Relaxed point defects in PaCr4C4 (I4/m)

Each is one defect in a periodic cell, named by the atoms that it adds and removes. Nearby atoms may have rearranged, and its site needn't be the most stable one. Unless it was free, the lattice is the bulk crystal's, which may come from another functional.

One C vacancy (C31Cr32Pa8, net moment 0.5 μB), relaxed in r2SCAN:
71
Lattice="0 7.9329 6.2833 -7.9329 0 6.2833 0 -7.9329 6.2833" pbc="T T T"
Pa 0 0.002 3.139
C -0.761 -1.905 4.712
Cr -2.565 -1.087 4.712
C -1.898 0.753 4.723
Cr -1.083 2.576 4.732
C -2.085 -4.738 6.283
Cr -1.377 -2.91 6.283
C -3.194 -2.07 6.283
Cr -5.033 -1.36 6.283
Pa -7.927 0.003 6.283
Cr -2.868 1.341 6.283
C -2.171 3.176 6.283
Cr -1.401 5.01 6.283
Pa -3.974 -3.962 7.848
Cr -6.864 -2.585 7.842
C -1.898 0.753 7.843
Cr -5.334 1.078 7.788
Cr -1.083 2.576 7.835
C -1.917 -7.174 7.859
Cr -1.1 -5.367 7.86
C -0.761 -1.905 7.855
Cr -2.565 -1.087 7.854
C -6.045 -0.767 7.856
C -7.195 1.891 7.869
Pa -3.97 3.98 7.864
C -0.768 6.027 7.853
Cr -2.576 6.853 7.855
Cr -2.909 -6.536 9.447
C -4.737 -5.866 9.426
Cr -6.545 -5.052 9.433
C -2.074 -4.736 9.434
C -5.878 -3.208 9.422
Cr -1.392 -2.9 9.428
C -3.204 -2.074 9.423
Cr -5.05 -1.399 9.422
Pa 0 0.002 9.428
Cr -2.909 1.397 9.403
C -4.737 2.067 9.424
Cr -6.545 2.881 9.417
C -2.074 3.197 9.416
C -5.878 4.725 9.428
Cr -1.392 5.033 9.422
C -3.204 5.859 9.427
Cr -5.05 6.533 9.428
C -7.195 -6.042 10.981
Pa -3.97 -3.953 10.986
Cr -6.855 -2.577 11.009
C -0.768 -1.906 10.997
Cr -2.576 -1.08 10.995
C -6.034 -0.76 10.991
C -1.917 0.759 10.991
Cr -5.358 1.081 10.999
C -7.174 1.895 10.992
Cr -1.1 2.566 10.99
Pa -3.974 3.971 11.002
Cr -6.864 5.348 11.008
C -6.045 7.166 10.994
Cr -5.334 -6.855 11.062
Cr -6.709 -4.974 12.567
C -5.809 -3.245 12.567
C -3.204 -2.073 12.567
Cr -5.039 -1.386 12.567
Pa -7.928 -0.007 12.567
Cr -2.899 1.386 12.567
C -4.732 2.076 12.567
Cr -6.557 2.895 12.567
C -5.847 4.728 12.567
Cr -6.855 -2.577 14.124
C -6.034 -0.76 14.142
Cr -5.358 1.081 14.135
C -7.174 1.895 14.141
